Relaxed structures from a DFT study of interstitial H near the interface of amorphous SiO2 on amorphous InGaZnO4 (model 2)

They can include metastable forms and reference structures, such as a clean host or a free molecule. Learned potentials proposed many of the starting structures, and made any amorphous part.

A periodic cell (Ga20HIn20O150Si35Zn20, charge +1), relaxed in r2SCAN:
246
Lattice="11 0 0 0 11 0 0 0 26.7144" pbc="T T T"
O 6.886 1.254 0.105
In 0.105 9.155 0.084
Zn 8.947 1.083 0.219
O 3.574 9.088 0.168
Zn 10.64 3.449 0.61
O 7.134 3.735 0.555
O 6.729 6.758 0.709
H 9.264 7.581 0.764
O 6.788 9.329 0.932
Zn 5.796 10.955 0.891
O 9.7 10.509 1.031
Ga 2.553 10.583 1.155
Zn 2.71 7.599 1.255
O 9.866 7.893 1.454
O 9.435 2.351 1.721
Zn 2.244 2.65 1.705
O 4.006 6.266 1.693
O 4.22 0.064 1.846
O 1.458 9.224 1.82
O 0.853 4.178 2.011
O 9.022 5.339 1.957
O 1.589 0.916 2.147
Zn 10.842 6.259 2.214
In 8.402 9.358 2.391
Zn 10.529 0.789 2.472
In 7.884 3.401 2.643
In 5.762 6.689 2.598
O 1.535 6.862 2.888
O 3.417 3.361 2.979
In 2.906 5.323 3.254
O 6.557 2.037 3.439
O 7.52 7.664 3.44
Ga 4.582 10.267 3.515
O 6.78 5.098 3.633
Ga 1.605 8.594 3.648
O 8.93 10.942 3.575
O 3.521 8.777 3.711
O 6.404 10.199 3.741
Ga 8.544 5.988 3.755
In 0.118 3.671 3.91
Zn 4.75 2.432 3.992
Zn 1.913 0.854 4.273
O 0.165 1.683 4.257
O 10.171 6.626 4.312
O 9.141 4.06 4.356
O 4.48 6.316 4.42
O 3.86 0.646 4.503
Ga 7.318 0.723 4.523
O 0.903 10.041 4.608
O 1.583 4.704 5.104
Zn 10.075 0.137 5.187
Zn 6.897 8.682 5.155
Ga 5.753 5.171 5.327
O 1.781 7.799 5.522
Ga 3.714 7.767 5.462
O 4.555 3.697 5.557
O 8.639 1.397 5.702
O 5.039 9.06 5.944
In 0.23 6.37 6.138
O 6.644 6.774 6.122
O 8.363 9.577 6.057
O 6.192 0.971 6.25
Ga 2.784 3.657 6.162
O 2.366 1.841 6.275
In 9.043 3.309 6.438
O 7.034 4.254 6.406
In 4.297 0.113 6.532
Ga 1.085 9.513 6.46
O 10.998 0.008 6.935
O 3.965 6.71 7.016
O 9.53 5.362 7.055
O 2.7 9.885 7.245
Zn 7.894 0.448 7.345
Zn 6.175 2.715 7.284
Ga 7.733 5.839 7.319
Ga 0.892 1.528 7.413
O 10.916 3.085 7.413
O 10.869 8.341 7.423
Zn 5.556 7.773 7.493
Ga 9.047 8.865 7.576
O 2.807 4.151 7.92
O 8.049 2.328 8.149
O 1.061 6.116 8.183
Ga 2.971 6.005 8.369
O 8.2 7.433 8.359
O 4.415 0.644 8.588
Zn 0.133 4.475 8.776
O 8.373 10.155 8.771
Zn 3.347 2.526 8.871
O 5.399 3.084 9.001
O 5.414 8.774 9.04
O 1.674 1.455 9.076
O 7.201 5.261 9.054
Ga 0.657 7.837 9.222
In 3.529 9.735 9.174
O 2.571 7.76 9.532
Ga 8.604 2.723 9.837
O 4.191 5.793 9.793
Ga 8.722 6.184 9.813
Ga 5.663 4.669 9.911
O 0.504 9.599 10.01
Zn 9.821 10.582 10.034
O 9.965 1.519 10.147
O 9.498 4.401 10.158
O 10.326 7.091 10.23
In 7.017 8.943 10.312
In 5.277 1.36 10.435
Ga 0.697 1.984 10.515
O 3.68 2.644 10.845
O 1.036 3.828 10.776
O 7.353 2.158 11.106
Ga 3.709 7.089 11.129
O 3.482 10.604 11.057
O 7.879 7.12 11.177
O 6.085 10.633 11.301
O 8.718 9.739 11.515
Ga 2.728 3.923 11.645
O 5.91 4.745 11.74
In 1.56 10.114 11.733
Zn 10.564 4.669 11.923
O 5.312 7.88 11.854
O 0.908 1.105 12.094
O 2.991 5.685 12.22
In 9.654 7.948 12.25
O 2.707 8.266 12.263
In 7.612 0.392 12.454
Zn 6.918 3.394 12.676
O 10.78 6.301 12.84
In 6.688 6.414 12.772
In 4.388 9.651 12.755
Zn 1.47 7.037 13.154
O 0.302 9.066 13.28
O 2.559 3.422 13.41
O 6.168 1.841 13.479
O 8.079 4.741 13.524
O 10.336 3.466 13.598
O 8.999 0.719 13.835
O 8.165 7.578 13.827
O 2.445 10.483 13.788
In 0.937 2.094 13.893
O 5.622 10.473 14.171
In 3.461 5.061 14.257
O 5.272 6.21 14.398
Si 1.139 9.848 14.473
Si 9.169 4.097 14.571
Si 5.61 0.986 14.752
O 0.174 0.064 14.989
O 2.166 6.492 15.056
Si 9.531 10.977 15.136
O 4.149 1.515 15.229
O 8.968 9.491 15.329
O 8.293 3.018 15.409
Si 8.165 8.102 15.358
O 4.022 8.225 15.608
O 1.633 2.456 15.734
Si 5.295 7.223 15.7
O 1.43 8.901 15.74
O 9.844 5.007 15.754
O 6.598 8.135 15.794
O 6.601 1.139 16.038
Si 2.514 7.751 16.036
Si 3.157 2.389 16.14
O 3.866 3.964 16.145
O 9.197 0.784 16.484
Si 7.989 1.849 16.477
O 8.868 7.233 16.506
O 5.086 6.203 16.944
Si 9.38 5.825 17.081
Si 4.641 4.726 17.414
O 2.53 7.481 17.613
O 3.163 1.917 17.674
O 5.902 3.859 17.838
O 8.204 5.064 17.893
O 7.981 2.413 17.987
O 10.53 6.142 18.175
O 0.739 0.754 18.432
Si 7.384 3.813 18.495
O 3.623 4.815 18.639
Si 2.02 1.738 18.796
Si 2.557 7.896 19.176
O 1.403 3.158 19.262
O 9.859 9.744 19.3
O 2.962 9.437 19.424
Si 10.848 0.025 19.59
Si 10.846 6.519 19.725
O 1.115 7.51 19.771
O 2.89 1.049 19.985
O 3.633 7.031 19.997
O 7.341 3.818 20.104
Si 3.789 5.441 20.132
O 9.911 1.101 20.387
O 0.128 5.12 20.515
O 9.692 7.392 20.479
Si 2.553 10.565 20.523
Si 1.267 3.969 20.654
O 5.255 5.239 20.702
Si 9.3 8.956 20.65
O 0.956 10.486 20.657
O 2.66 4.719 21.028
O 7.712 9.006 21.038
Si 6.495 4.45 21.331
Si 9.402 0.559 21.836
O 0.999 2.844 21.789
O 9.832 9.946 21.889
O 7.785 0.496 21.991
O 3.203 10.382 21.966
O 7.405 5.505 22.122
O 5.881 3.299 22.283
Si 7.263 9.965 22.297
O 5.673 9.845 22.381
O 10.049 1.506 22.971
Si 4.396 10.587 23.009
Si 0.475 2.251 23.181
O 4.799 1.12 23.29
O 9.61 4.924 23.392
Si 8.264 5.842 23.438
O 8.879 7.35 23.412
Si 5.26 2.627 23.589
O 7.848 9.648 23.796
O 1.388 1.196 24.035
O 3.913 3.364 24.183
O 0.502 3.47 24.236
O 0.902 6.011 24.341
Si 8.911 8.601 24.436
O 3.928 9.926 24.404
Si 10.764 4.866 24.495
O 6.392 2.72 24.762
O 7.427 5.557 24.768
O 3.186 7.372 24.848
O 10.328 9.148 24.904
Si 2.034 6.385 25.437
Si 4.023 8.66 25.391
O 5.604 8.261 25.459
Si 1.168 1.268 25.651
Si 3.411 3.513 25.709
O 2.751 4.97 25.941
O 8.233 8.048 25.863
O 10.158 4.851 26.028
O 10.721 1.774 26.172
O 2.283 2.403 26.261
O 1.552 10.825 26.284
Si 6.257 2.712 26.374
Si 6.759 8.12 26.547
In 8.181 5.417 26.644
O 4.673 3.06 26.671
O 1.29 7.157 26.655

A periodic cell (Ga20HIn20O150Si35Zn20, charge -1), relaxed in r2SCAN:
246
Lattice="11 0 0 0 11 0 0 0 26.7144" pbc="T T T"
O 7.006 1.426 0.137
In 8.345 5.751 0.082
In 10.989 9.015 0.093
Zn 9.045 1.175 0.249
O 3.53 9.019 0.151
Zn 10.829 3.5 0.498
O 7.215 3.923 0.494
O 6.642 6.895 0.714
O 6.821 9.482 0.902
O 9.739 10.55 0.994
Zn 5.949 0.182 1.059
Ga 2.565 10.508 1.074
Zn 2.626 7.522 1.244
O 9.757 7.822 1.369
Zn 2.481 2.505 1.733
O 3.897 6.175 1.693
O 4.241 0.053 1.776
O 9.585 2.476 1.792
O 1.176 3.946 1.801
O 1.432 9.201 1.78
O 1.662 0.833 2.133
O 8.911 5.361 2.091
In 8.475 9.211 2.308
Zn 10.611 0.699 2.41
Zn 10.633 6.582 2.513
In 7.834 3.459 2.566
In 5.647 6.641 2.584
O 1.505 6.919 2.932
O 3.558 3.325 3.045
In 2.741 5.218 3.218
O 6.589 1.962 3.307
O 7.368 7.644 3.436
In 10.917 3.582 3.53
Ga 4.558 10.283 3.461
O 8.948 10.82 3.537
H 0.054 5.316 3.573
Ga 1.643 8.656 3.616
O 6.651 5.064 3.651
O 3.542 8.775 3.688
O 6.361 10.202 3.739
Ga 8.405 5.975 3.877
Zn 4.853 2.409 4.078
O 0.166 1.686 4.192
Zn 1.931 0.903 4.257
Ga 7.368 0.664 4.413
O 8.994 4.05 4.379
O 4.389 6.262 4.435
O 3.857 0.643 4.489
O 9.819 6.944 4.589
O 0.936 10.072 4.604
Zn 10.115 0.16 5.118
Zn 6.846 8.669 5.104
O 1.668 4.721 5.175
Ga 5.694 5.162 5.345
Ga 3.684 7.713 5.451
O 1.762 7.821 5.535
O 8.622 1.345 5.633
O 4.608 3.62 5.689
In 0.254 6.288 6.006
O 4.99 9.024 5.964
O 6.624 6.751 6.137
O 8.214 9.6 6.123
O 6.15 0.987 6.215
Ga 2.788 3.644 6.179
O 2.373 1.813 6.304
In 9.014 3.258 6.369
O 7.034 4.26 6.425
Ga 1.071 9.49 6.449
In 4.278 0.09 6.507
O 10.97 10.992 6.907
O 3.948 6.69 7.046
O 9.556 5.301 7.113
Zn 6.109 2.722 7.236
Zn 7.828 0.393 7.265
Ga 7.738 5.811 7.313
O 2.662 9.911 7.272
Ga 0.886 1.493 7.41
O 10.846 2.998 7.424
O 10.853 8.355 7.45
Zn 5.541 7.762 7.485
Ga 9.037 8.845 7.54
O 2.794 4.102 7.96
O 8.022 2.27 8.111
O 1.051 6.118 8.155
Ga 2.945 5.949 8.366
O 8.212 7.409 8.353
O 4.416 0.62 8.591
Zn 10.95 4.545 8.578
O 8.367 10.128 8.78
Zn 3.326 2.479 8.881
O 5.405 3.07 9.008
O 1.644 1.418 9.097
O 7.186 5.26 9.072
O 5.408 8.736 9.063
Ga 0.641 7.814 9.191
In 3.527 9.711 9.162
O 2.557 7.75 9.557
Ga 8.598 2.711 9.774
O 4.155 5.759 9.816
Ga 8.71 6.183 9.808
Ga 5.646 4.658 9.908
O 0.493 9.568 10.033
Zn 9.844 10.579 9.98
O 9.495 4.39 10.132
O 9.937 1.51 10.189
O 10.331 7.062 10.243
In 7.058 8.971 10.256
In 5.301 1.349 10.403
Ga 0.673 1.998 10.518
O 3.692 2.609 10.862
O 1.048 3.793 10.884
O 7.359 2.174 11.088
Ga 3.681 7.087 11.122
O 3.49 10.579 11.056
O 7.876 7.143 11.17
O 6.111 10.631 11.305
O 8.748 9.752 11.511
Ga 2.756 3.9 11.66
In 1.565 10.108 11.728
O 5.893 4.747 11.75
Zn 10.583 4.694 11.881
O 5.283 7.858 11.876
O 0.899 1.09 12.096
O 2.972 5.68 12.235
In 9.662 7.955 12.227
O 2.695 8.263 12.288
In 7.678 0.424 12.393
Zn 6.917 3.395 12.658
In 4.407 9.649 12.738
In 6.682 6.427 12.752
O 10.76 6.301 12.863
Zn 1.455 7.035 13.153
O 0.295 9.067 13.3
O 2.634 3.402 13.44
O 6.205 1.825 13.474
O 8.077 4.744 13.52
O 10.346 3.471 13.599
O 8.996 0.741 13.848
O 8.157 7.595 13.822
O 2.442 10.495 13.796
In 0.962 2.111 13.866
In 3.481 5.085 14.245
O 5.59 10.463 14.202
O 5.293 6.215 14.417
Si 1.139 9.855 14.475
Si 9.178 4.106 14.556
Si 5.624 0.984 14.742
O 0.174 0.065 15.007
O 2.172 6.493 15.073
Si 9.533 10.995 15.14
O 4.173 1.543 15.223
Si 8.165 8.12 15.348
O 8.954 9.515 15.339
O 8.3 3.043 15.42
O 4.029 8.229 15.622
O 1.637 2.462 15.723
O 9.856 5.022 15.738
Si 5.304 7.233 15.711
O 1.438 8.91 15.749
O 6.605 8.145 15.815
O 6.609 1.15 16.039
Si 2.519 7.757 16.041
Si 3.166 2.411 16.118
O 3.874 3.986 16.149
O 9.202 0.805 16.492
Si 7.992 1.869 16.478
O 8.883 7.252 16.491
O 5.095 6.22 16.963
Si 9.395 5.843 17.059
Si 4.643 4.741 17.421
O 2.537 7.492 17.623
O 3.168 1.939 17.654
O 5.908 3.883 17.858
O 8.217 5.085 17.875
O 7.979 2.437 17.991
O 10.547 6.161 18.152
O 0.742 0.766 18.398
Si 7.398 3.845 18.498
O 3.622 4.823 18.643
Si 2.016 1.756 18.766
O 1.394 3.172 19.238
Si 2.565 7.901 19.186
O 9.863 9.754 19.257
O 2.976 9.441 19.435
Si 10.847 0.037 19.556
Si 10.845 6.533 19.708
O 1.119 7.517 19.774
O 2.888 1.066 19.951
O 3.636 7.029 20.008
O 7.378 3.889 20.107
Si 3.784 5.436 20.143
O 9.907 1.118 20.336
O 9.681 7.409 20.438
O 0.114 5.128 20.488
Si 2.554 10.59 20.511
Si 1.246 3.97 20.641
Si 9.286 8.974 20.61
O 0.956 10.499 20.622
O 5.244 5.218 20.72
O 2.639 4.721 21.02
O 7.696 9.026 20.979
Si 6.497 4.444 21.354
Si 9.373 0.582 21.783
O 0.964 2.84 21.757
O 9.819 9.974 21.831
O 7.752 0.514 21.885
O 3.204 10.449 21.951
O 5.901 3.219 22.218
O 7.333 5.483 22.228
Si 7.239 9.987 22.241
O 5.65 9.834 22.339
O 10.001 1.529 22.922
Si 4.394 10.585 23.015
Si 0.437 2.257 23.164
O 4.869 1.089 23.339
O 9.617 4.996 23.358
O 8.8 7.404 23.366
Si 8.251 5.875 23.503
Si 5.32 2.611 23.581
O 7.855 9.729 23.726
O 1.353 1.187 23.976
O 3.977 3.369 24.131
O 0.462 3.484 24.196
O 0.941 6.007 24.25
Si 8.869 8.648 24.406
O 3.86 9.913 24.37
Si 10.768 4.905 24.468
O 6.471 2.774 24.72
O 3.234 7.341 24.788
O 7.537 5.608 24.894
O 10.308 9.145 24.858
Si 2.062 6.369 25.369
O 5.597 8.368 25.428
Si 4.002 8.655 25.373
Si 1.216 1.232 25.612
Si 3.46 3.501 25.663
O 2.76 4.942 25.85
O 8.16 8.143 25.805
O 10.199 4.912 26.004
O 10.791 1.801 26.142
O 2.402 2.317 26.151
O 1.55 10.782 26.227
Si 6.364 2.867 26.342
O 4.754 3.137 26.621
O 1.303 7.144 26.561
Si 6.727 8.253 26.554

A periodic cell (Ga20HIn20O150Si35Zn20, charge -1), relaxed in r2SCAN:
246
Lattice="11 0 0 0 11 0 0 0 26.7144" pbc="T T T"
In 8.442 5.854 0.129
O 3.494 8.949 0.066
O 6.949 1.51 0.194
Zn 9.006 1.198 0.277
Zn 10.773 3.53 0.648
O 7.267 4.011 0.563
O 6.694 6.94 0.732
O 6.814 9.522 0.877
Zn 2.475 7.406 1.013
O 9.75 10.554 0.977
Zn 5.912 0.208 1.052
Ga 2.549 10.374 1.099
H 1.296 5.992 1.183
O 9.744 7.785 1.162
O 9.521 2.42 1.803
O 3.849 6.317 1.753
O 1.457 8.984 1.797
O 4.223 10.935 1.785
Zn 2.429 2.419 1.866
Zn 10.936 6.447 1.928
O 1.05 3.851 2.11
O 9.147 5.393 2.143
O 1.647 0.713 2.168
In 8.517 9.201 2.228
Zn 10.557 0.716 2.463
In 7.923 3.499 2.634
In 5.675 6.663 2.586
O 3.599 3.398 2.96
In 2.709 5.279 3.191
O 6.614 2.026 3.351
O 7.433 7.691 3.391
O 1.127 6.724 3.524
Ga 4.537 10.227 3.496
O 8.93 10.793 3.523
O 6.786 5.12 3.644
Ga 1.594 8.514 3.667
Ga 8.54 6.09 3.85
O 3.49 8.735 3.772
O 6.34 10.211 3.772
In 0.084 3.526 3.892
Zn 4.832 2.424 4.039
Zn 1.906 0.709 4.276
O 0.172 1.54 4.265
Ga 7.357 0.68 4.415
O 9.203 4.104 4.436
O 4.423 6.247 4.428
O 3.849 0.637 4.476
O 0.893 9.939 4.642
O 9.651 6.975 4.955
O 1.55 4.563 5.143
Zn 6.914 8.683 5.105
Zn 10.046 0.03 5.177
Ga 5.74 5.172 5.334
Ga 3.742 7.705 5.504
O 8.629 1.361 5.626
O 4.604 3.635 5.644
O 1.865 7.806 5.77
O 5.032 9.032 5.996
In 0.275 6.357 6.053
O 6.66 6.767 6.117
O 8.285 9.643 6.12
O 6.159 1.004 6.23
Ga 2.801 3.589 6.175
O 2.414 1.768 6.339
In 9.037 3.246 6.437
O 7.064 4.256 6.396
In 4.29 0.116 6.522
Ga 1.111 9.463 6.515
O 10.987 10.958 6.94
O 4.056 6.622 7.063
Zn 6.128 2.738 7.247
O 9.575 5.248 7.241
Zn 7.829 0.402 7.281
Ga 7.785 5.829 7.283
O 2.68 9.984 7.324
Ga 0.915 1.448 7.438
O 10.9 2.971 7.43
Zn 5.608 7.759 7.507
O 10.87 8.348 7.511
Ga 9.062 8.85 7.552
O 2.816 4.094 7.933
O 8.03 2.267 8.139
O 1.089 6.101 8.182
O 8.213 7.425 8.348
Ga 2.98 5.942 8.361
O 4.463 0.632 8.618
Zn 10.985 4.521 8.613
O 8.374 10.132 8.79
Zn 3.346 2.483 8.893
O 5.417 3.088 9.011
O 7.183 5.281 9.046
O 1.671 1.409 9.127
O 5.428 8.728 9.083
Ga 0.663 7.801 9.23
In 3.567 9.729 9.19
O 2.582 7.769 9.568
Ga 8.608 2.705 9.808
O 4.139 5.741 9.845
Ga 8.714 6.171 9.797
Ga 5.661 4.679 9.907
Zn 9.847 10.578 10.001
O 0.479 9.546 10.09
O 9.958 1.508 10.19
O 9.483 4.379 10.175
O 10.342 7.03 10.253
In 7.074 8.975 10.274
In 5.322 1.369 10.427
Ga 0.689 2.002 10.535
O 3.707 2.628 10.873
O 1.058 3.805 10.881
O 7.367 2.162 11.113
Ga 3.684 7.096 11.136
O 3.496 10.593 11.081
O 7.889 7.139 11.171
O 6.112 10.631 11.325
O 8.751 9.753 11.534
Ga 2.766 3.921 11.667
O 5.921 4.756 11.748
In 1.574 10.119 11.755
Zn 10.586 4.703 11.894
O 5.291 7.862 11.89
O 0.904 1.101 12.117
In 9.677 7.953 12.229
O 2.976 5.696 12.256
O 2.706 8.275 12.31
In 7.666 0.411 12.434
Zn 6.928 3.404 12.67
In 6.695 6.435 12.762
In 4.418 9.656 12.755
O 10.775 6.307 12.881
Zn 1.461 7.058 13.187
O 0.305 9.069 13.332
O 2.64 3.418 13.448
O 6.206 1.844 13.497
O 8.08 4.749 13.546
O 10.348 3.474 13.614
O 8.172 7.603 13.833
O 2.445 10.511 13.819
O 8.989 0.743 13.878
In 0.972 2.125 13.883
O 5.605 10.481 14.215
In 3.48 5.103 14.264
O 5.299 6.229 14.429
Si 1.145 9.869 14.502
Si 9.183 4.107 14.576
Si 5.628 1.001 14.764
O 0.175 0.08 15.03
O 2.182 6.513 15.11
Si 9.536 0.001 15.169
O 4.173 1.552 15.243
O 8.307 3.047 15.448
Si 8.181 8.12 15.361
O 8.969 9.515 15.366
O 4.043 8.246 15.644
O 1.645 2.49 15.738
Si 5.315 7.245 15.724
O 9.867 5.02 15.757
O 6.619 8.152 15.825
O 1.453 8.934 15.781
O 6.606 1.166 16.066
Si 3.174 2.434 16.133
Si 2.534 7.781 16.074
O 3.894 4.002 16.163
O 9.197 0.808 16.522
Si 7.991 1.878 16.508
O 8.89 7.247 16.506
O 5.106 6.234 16.979
Si 9.407 5.84 17.077
Si 4.651 4.759 17.443
O 3.171 1.977 17.673
O 2.558 7.534 17.66
O 5.912 3.907 17.902
O 8.234 5.089 17.907
O 7.974 2.447 18.023
O 10.572 6.153 18.159
O 0.745 0.787 18.377
Si 7.404 3.858 18.538
O 3.616 4.846 18.654
Si 2.008 1.782 18.77
Si 2.567 7.92 19.23
O 9.858 9.772 19.208
O 1.372 3.186 19.261
Si 10.839 0.054 19.521
O 2.993 9.451 19.512
Si 10.844 6.54 19.717
O 1.112 7.534 19.796
O 2.873 1.088 19.953
O 3.626 7.034 20.05
O 7.386 3.911 20.15
Si 3.78 5.44 20.162
O 9.906 1.133 20.312
O 9.652 7.421 20.398
O 0.113 5.145 20.519
Si 9.254 8.988 20.546
Si 2.53 10.627 20.54
O 0.931 10.514 20.602
Si 1.239 3.977 20.671
O 5.242 5.222 20.732
O 7.653 9.068 20.867
O 2.64 4.716 21.039
Si 6.491 4.464 21.392
O 7.749 0.55 21.823
Si 9.372 0.578 21.752
O 0.97 2.845 21.794
O 9.777 9.962 21.786
O 3.116 10.571 22.015
Si 7.171 10.034 22.115
O 5.573 9.955 22.162
O 5.89 3.25 22.267
O 7.299 5.511 22.286
O 10.028 1.472 22.916
Si 4.381 10.66 22.996
Si 0.442 2.226 23.189
O 4.895 1.13 23.408
O 9.575 4.977 23.4
O 8.817 7.421 23.354
Si 8.245 5.905 23.543
Si 5.316 2.664 23.645
O 7.707 9.707 23.61
O 1.372 1.204 24.051
O 0.952 5.929 24.076
O 0.401 3.437 24.232
O 3.955 3.4 24.184
Si 8.796 8.727 24.319
O 3.921 9.925 24.342
Si 10.764 4.882 24.468
O 3.323 7.322 24.583
O 10.193 9.361 24.728
O 6.461 2.87 24.784
O 7.574 5.683 24.963
Si 2.063 6.446 25.134
Si 4.016 8.629 25.293
O 5.599 8.326 25.413
Si 1.228 1.29 25.688
Si 3.443 3.6 25.713
O 8.142 8.247 25.75
O 2.715 5.051 25.814
O 10.276 4.942 26.037
O 1.281 7.455 26.113
O 10.81 1.841 26.244
O 2.396 2.406 26.243
O 1.546 10.812 26.275
Si 6.363 2.985 26.411
Si 6.73 8.285 26.534
In 10.941 9.106 26.635
O 4.755 3.309 26.671

A periodic cell (Ga20HIn20O150Si35Zn20, charge -1), relaxed in r2SCAN:
246
Lattice="11 0 0 0 11 0 0 0 26.7144" pbc="T T T"
O 4.775 3.208 0.039
O 1.264 6.972 0.047
In 8.335 5.76 0.074
O 3.469 9.031 0.109
In 10.973 9.126 0.097
Zn 5.588 0.046 0.336
Zn 8.961 1.198 0.327
O 7.033 1.484 0.382
Zn 10.721 3.48 0.617
O 7.236 3.978 0.581
O 6.688 6.909 0.733
O 6.733 9.504 0.857
O 9.725 10.59 1.018
Ga 2.564 10.533 1.131
Zn 2.715 7.603 1.273
O 9.749 7.863 1.272
Zn 2.36 2.568 1.734
O 3.972 6.259 1.73
O 4.232 0.001 1.796
Zn 10.935 6.426 1.804
O 1.46 9.168 1.823
O 9.589 2.451 1.877
O 1.02 4.138 1.969
O 9.161 5.384 2.065
O 1.602 0.869 2.158
In 8.434 9.29 2.235
Zn 10.564 0.736 2.498
In 7.926 3.489 2.633
In 5.753 6.687 2.612
O 3.471 3.331 3.04
O 1.419 6.803 2.983
In 2.855 5.285 3.241
O 7.49 7.7 3.423
Ga 4.611 10.269 3.425
O 6.648 2.12 3.511
O 6.841 5.14 3.647
O 8.958 10.845 3.552
Ga 1.6 8.558 3.655
O 3.535 8.764 3.733
In 0.108 3.608 3.768
Ga 8.631 6.102 3.785
O 6.396 10.206 3.819
Zn 4.82 2.404 4.023
Zn 1.953 0.81 4.242
O 0.217 1.657 4.309
Ga 7.384 0.699 4.441
O 9.238 4.148 4.417
O 4.48 6.273 4.435
O 3.886 0.625 4.484
O 0.926 10.012 4.623
O 9.944 6.939 4.702
O 1.569 4.648 5.098
Zn 6.928 8.699 5.126
Zn 10.103 0.088 5.169
Ga 5.801 5.158 5.316
Ga 3.742 7.745 5.46
O 4.613 3.673 5.61
O 1.81 7.78 5.564
O 8.666 1.362 5.666
O 5.059 9.024 5.995
Ga 2.808 3.626 6.134
In 0.256 6.335 6.148
O 8.329 9.609 6.131
O 6.673 6.752 6.151
O 6.197 0.978 6.269
O 2.437 1.803 6.329
In 9.081 3.263 6.404
O 7.093 4.24 6.406
In 4.324 0.084 6.501
Ga 1.113 9.475 6.466
O 0.014 10.969 6.944
O 3.98 6.701 7.045
Zn 6.177 2.711 7.25
O 9.58 5.284 7.232
Zn 7.88 0.401 7.295
Ga 7.77 5.808 7.327
O 2.711 9.895 7.268
Ga 0.931 1.479 7.408
O 10.923 3.007 7.435
Zn 5.585 7.752 7.5
O 10.903 8.334 7.488
Ga 9.084 8.844 7.577
O 2.836 4.112 7.903
O 8.072 2.284 8.138
O 1.092 6.095 8.206
Ga 2.991 5.944 8.36
O 8.233 7.42 8.38
O 4.445 0.61 8.597
Zn 0.005 4.506 8.669
Zn 3.362 2.484 8.847
O 8.398 10.13 8.802
O 5.432 3.063 9
O 1.685 1.415 9.099
O 7.199 5.264 9.076
O 5.431 8.711 9.087
Ga 0.681 7.811 9.24
In 3.564 9.711 9.168
O 2.593 7.756 9.573
Ga 8.619 2.7 9.814
O 4.172 5.741 9.822
Ga 8.736 6.169 9.818
Ga 5.668 4.646 9.914
Zn 9.864 10.575 10.018
O 0.514 9.563 10.063
O 9.969 1.505 10.207
O 9.498 4.379 10.185
O 10.358 7.049 10.262
In 7.087 8.95 10.269
In 5.307 1.335 10.412
Ga 0.71 1.986 10.517
O 3.712 2.626 10.839
O 1.059 3.8 10.855
O 7.371 2.15 11.107
Ga 3.709 7.082 11.126
O 3.515 10.581 11.066
O 7.904 7.121 11.189
O 6.126 10.613 11.313
O 8.763 9.733 11.532
Ga 2.767 3.905 11.646
In 1.594 10.105 11.75
O 5.918 4.733 11.756
Zn 10.592 4.671 11.916
O 5.311 7.841 11.887
O 0.93 1.09 12.1
O 2.991 5.679 12.233
In 9.683 7.937 12.25
O 2.724 8.26 12.299
In 7.677 0.398 12.421
Zn 6.931 3.379 12.671
In 4.435 9.636 12.741
In 6.706 6.409 12.769
O 10.787 6.285 12.881
Zn 1.48 7.029 13.159
O 0.317 9.054 13.313
O 2.64 3.399 13.424
O 6.22 1.813 13.492
O 10.352 3.444 13.617
O 8.085 4.715 13.557
O 8.183 7.566 13.846
O 2.454 10.491 13.814
O 8.994 0.687 13.88
In 0.981 2.095 13.876
In 3.501 5.072 14.242
O 5.606 10.452 14.21
O 5.31 6.204 14.428
Si 1.156 9.842 14.494
Si 9.187 4.072 14.586
Si 5.634 0.971 14.757
O 0.188 0.051 15.028
O 2.189 6.478 15.066
O 4.18 1.536 15.223
Si 9.548 10.952 15.171
Si 8.185 8.081 15.376
O 9.01 9.456 15.38
O 8.321 3.001 15.452
O 4.043 8.212 15.637
O 1.655 2.48 15.722
Si 5.322 7.221 15.723
O 9.867 4.984 15.77
O 6.617 8.143 15.816
O 1.457 8.893 15.763
Si 2.533 7.733 16.047
O 6.609 1.127 16.06
Si 3.184 2.417 16.117
O 3.906 3.984 16.148
O 9.199 0.756 16.522
Si 7.997 1.829 16.508
O 8.85 7.186 16.53
O 5.124 6.208 16.978
Si 9.412 5.795 17.099
Si 4.676 4.726 17.43
O 2.546 7.436 17.622
O 3.178 1.956 17.653
O 5.945 3.87 17.856
O 7.981 2.383 18.026
O 8.277 5.02 17.958
O 10.586 6.144 18.158
O 0.748 0.769 18.368
Si 7.412 3.792 18.547
O 3.659 4.786 18.658
Si 2.02 1.754 18.755
Si 2.6 7.86 19.183
O 9.87 9.751 19.228
O 1.395 3.156 19.261
O 3.007 9.406 19.395
Si 10.864 0.027 19.526
Si 10.874 6.507 19.719
O 1.167 7.466 19.797
O 2.901 1.044 19.914
O 3.69 7 19.996
O 7.347 3.804 20.155
Si 3.804 5.404 20.159
O 9.95 1.112 20.333
O 9.714 7.403 20.425
O 0.106 5.1 20.51
Si 2.578 10.562 20.461
Si 9.311 8.966 20.585
O 0.98 10.458 20.566
Si 1.25 3.951 20.666
O 5.236 5.148 20.781
O 7.723 9.017 20.948
O 2.633 4.723 21.026
Si 6.499 4.389 21.416
Si 9.409 0.562 21.773
O 0.999 2.828 21.8
O 9.853 9.956 21.808
O 7.786 0.504 21.856
O 3.23 10.442 21.892
O 7.362 5.47 22.216
Si 7.258 9.98 22.206
O 5.673 9.807 22.297
O 5.939 3.21 22.357
O 10.044 1.486 22.929
Si 4.404 10.535 22.979
Si 0.462 2.234 23.201
O 4.882 1.037 23.306
O 9.613 4.969 23.399
O 8.822 7.388 23.363
Si 8.255 5.867 23.505
Si 5.341 2.531 23.689
O 7.877 9.725 23.689
O 1.373 1.194 24.061
O 3.98 3.265 24.241
O 0.449 3.458 24.236
O 3.791 9.74 24.226
O 0.909 5.981 24.362
Si 8.874 8.646 24.39
Si 10.746 4.866 24.521
O 6.465 2.698 24.855
O 7.526 5.609 24.89
O 3.156 7.268 24.899
O 10.314 9.137 24.854
O 5.545 8.28 25.43
Si 3.96 8.612 25.353
Si 2.025 6.281 25.499
Si 1.194 1.248 25.693
H 4.8 0.439 25.788
Si 3.492 3.452 25.77
O 8.125 8.164 25.769
O 2.742 4.869 25.948
O 10.18 4.876 26.061
O 10.773 1.819 26.22
O 2.383 2.314 26.296
O 1.499 10.782 26.296
Si 6.378 2.853 26.484
Si 6.704 8.255 26.534
